Relaxed structures: Cmcm CaSO4(001) on I41/amd YPO4(100)

2 cells of CaSO4(001) on 1 of YPO4(100), with [010] along [001]; the film is strained by −1.2% and −2.6% in the plane and +0.7% along its normal. The learned potential PET-MAD placed the film on the substrate, for up to three pairs of terminations. DFT then relaxed up to 6 Å on each side of the interface, with the rest of the substrate held and the rest of the film rigid, and the same atoms of each slab alone.

The interface (12 Ca, 96 O, 12 P, 12 S and 12 Y atoms), relaxed in r2SCAN+rVV10:
144
Lattice="6.0219 0 0 0 6.8611 0 0 0 53.76" pbc="T T F"
O 5.505 0 6.615
O 5.03 3.429 6.615
P 4.497 0 7.737
O 3.492 1.186 7.726
O 1.023 2.244 7.725
P 0.017 3.431 7.736
O 1.021 4.618 7.722
O 3.493 5.674 7.723
Y 1.41 0 7.857
Y 3.103 3.431 7.859
O 5.149 3.432 9.025
O 5.389 6.86 9.024
O 2.481 3.433 10.042
O 2.033 6.859 10.042
P 3.001 0 11.243
Y 6.004 0.001 11.239
O 3.956 1.206 11.244
O 0.559 2.226 11.244
P 1.514 3.431 11.244
Y 4.534 3.432 11.238
O 0.558 4.636 11.247
O 3.958 5.656 11.246
O 2.054 0 12.453
O 2.462 3.431 12.453
O 5.473 0 13.477
O 5.065 3.431 13.477
Y 1.505 0 14.68
P 4.516 0 14.68
O 3.56 1.204 14.68
O 0.956 2.227 14.68
P 0 3.431 14.68
Y 3.011 3.431 14.68
O 0.956 4.634 14.68
O 3.56 5.658 14.68
O 5.473 0 15.884
O 5.065 3.431 15.884
O 2.054 0 16.907
O 2.462 3.431 16.907
Y 0 0 18.111
P 3.011 0 18.111
O 3.967 1.204 18.111
O 0.549 2.227 18.111
P 1.505 3.431 18.111
Y 4.516 3.431 18.111
O 0.549 4.634 18.111
O 3.967 5.658 18.111
O 2.054 0 19.314
O 2.462 3.431 19.314
O 5.473 0 20.338
O 5.065 3.431 20.338
Y 3.007 3.429 21.534
P 6.015 3.432 21.549
O 0.957 4.634 21.542
O 3.561 5.655 21.548
Y 1.512 6.858 21.543
O 3.567 1.202 21.563
O 0.952 2.225 21.559
P 4.527 6.856 21.555
O 5.045 3.443 22.747
O 5.493 6.84 22.756
O 2.425 3.467 23.765
O 2.1 6.84 23.784
O 4.049 1.209 24.927
O 0.484 2.24 24.939
Y 0.079 0.01 25.006
P 3.062 0.03 24.989
P 1.451 3.443 24.964
Y 4.436 3.434 24.971
O 0.476 4.639 24.973
O 4.021 5.678 25.078
O 2.154 0.091 26.207
O 2.349 3.4 26.19
O 4.962 3.247 27.258
O 5.607 0.107 27.353
O 1.175 5.203 27.944
O 3.273 1.737 28.189
Ca 3.247 6.319 28.326
Ca 1.174 2.887 28.359
S 4.148 2.887 28.464
S 0.263 6.227 28.472
O 3.246 3.984 28.86
O 1.102 0.334 29.251
O 5.249 5.592 29.259
O 5.106 2.593 29.524
O 3.798 0.292 30.727
O 0.991 3.704 30.699
Ca 4.84 3.688 31.806
Ca 1.734 0.282 31.932
S 4.726 0.27 31.877
O 5.634 1.44 31.887
O 2.684 2.522 31.947
S 1.804 3.711 31.927
O 2.677 4.905 31.949
O 5.613 5.944 31.884
O 3.889 0.276 33.081
O 0.878 3.707 33.081
O 1.404 0.299 34.232
O 4.415 3.729 34.232
S 0.521 0.31 35.412
Ca 3.523 0.308 35.412
O 5.66 1.494 35.412
O 2.654 2.557 35.411
Ca 0.512 3.739 35.412
S 3.532 3.741 35.412
O 2.649 4.924 35.412
O 5.665 5.988 35.411
O 1.405 0.3 36.592
O 4.416 3.73 36.592
O 3.89 0.276 37.742
O 0.879 3.707 37.742
Ca 1.77 0.266 38.922
S 4.773 0.267 38.923
O 5.653 1.45 38.922
O 2.644 2.512 38.925
S 1.762 3.697 38.923
Ca 4.781 3.696 38.922
O 2.642 4.88 38.922
O 5.655 5.943 38.925
O 3.889 0.276 40.102
O 0.878 3.707 40.102
O 1.404 0.299 41.253
O 4.415 3.729 41.253
S 0.52 0.296 42.432
Ca 3.529 0.293 42.445
O 5.665 1.483 42.427
O 2.66 2.535 42.427
Ca 0.518 3.724 42.445
S 3.531 3.726 42.432
O 2.654 4.913 42.427
O 5.671 5.966 42.427
O 1.388 0.299 43.626
O 4.399 3.729 43.626
O 3.909 0.286 44.756
O 0.898 3.717 44.756
Ca 1.758 0.288 45.907
Ca 4.769 3.719 45.907
S 4.718 0.287 46.006
O 5.617 1.47 46.023
O 2.609 2.536 46.021
S 1.707 3.717 46.006
O 2.606 4.9 46.023
O 5.62 5.967 46.021
O 3.803 0.285 47.143
O 0.792 3.716 47.143

The strained slab of Cmcm CaSO4(001) alone (12 Ca, 48 O and 12 S atoms), relaxed in r2SCAN+rVV10:
72
Lattice="6.0219 0 0 0 6.8611 0 0 0 33.6" pbc="T T F"
O 1.487 0.27 6.825
O 4.498 3.701 6.825
S 0.577 0.27 7.965
O 5.697 1.453 7.95
O 2.687 2.517 7.951
S 3.588 3.701 7.965
O 2.686 4.884 7.952
O 5.698 5.948 7.952
Ca 3.533 0.27 8.061
Ca 0.521 3.7 8.061
O 1.389 0.271 9.211
O 4.399 3.701 9.211
O 3.894 0.27 10.341
O 0.882 3.7 10.342
Ca 1.757 0.274 11.525
S 4.765 0.272 11.534
O 5.638 1.463 11.535
O 2.631 2.514 11.536
S 1.755 3.702 11.533
Ca 4.768 3.704 11.525
O 2.627 4.893 11.536
O 5.641 5.944 11.536
O 3.884 0.27 12.714
O 0.873 3.701 12.714
O 1.399 0.293 13.865
O 4.41 3.723 13.865
S 0.516 0.304 15.045
Ca 3.518 0.302 15.045
O 5.655 1.488 15.045
O 2.649 2.551 15.044
Ca 0.507 3.733 15.045
S 3.527 3.735 15.045
O 2.644 4.918 15.045
O 5.66 5.982 15.044
O 1.4 0.294 16.224
O 4.411 3.724 16.224
O 3.885 0.27 17.375
O 0.874 3.701 17.375
Ca 1.766 0.26 18.555
S 4.768 0.26 18.555
O 5.648 1.444 18.555
O 2.639 2.506 18.558
S 1.757 3.691 18.555
Ca 4.776 3.69 18.555
O 2.637 4.874 18.555
O 5.651 5.937 18.558
O 3.884 0.27 19.735
O 0.873 3.701 19.735
O 1.399 0.293 20.886
O 4.41 3.723 20.886
S 0.515 0.29 22.065
Ca 3.524 0.287 22.078
O 5.66 1.477 22.059
O 2.655 2.529 22.06
Ca 0.513 3.717 22.078
S 3.526 3.72 22.065
O 2.649 4.907 22.059
O 5.666 5.96 22.06
O 1.383 0.293 23.258
O 4.394 3.723 23.258
O 3.904 0.28 24.389
O 0.893 3.711 24.389
Ca 1.754 0.282 25.54
Ca 4.764 3.712 25.54
S 4.713 0.281 25.639
S 1.702 3.711 25.639
O 5.613 1.464 25.656
O 2.604 2.53 25.654
O 2.602 4.894 25.656
O 5.615 5.961 25.654
O 3.798 0.279 26.775
O 0.787 3.709 26.775
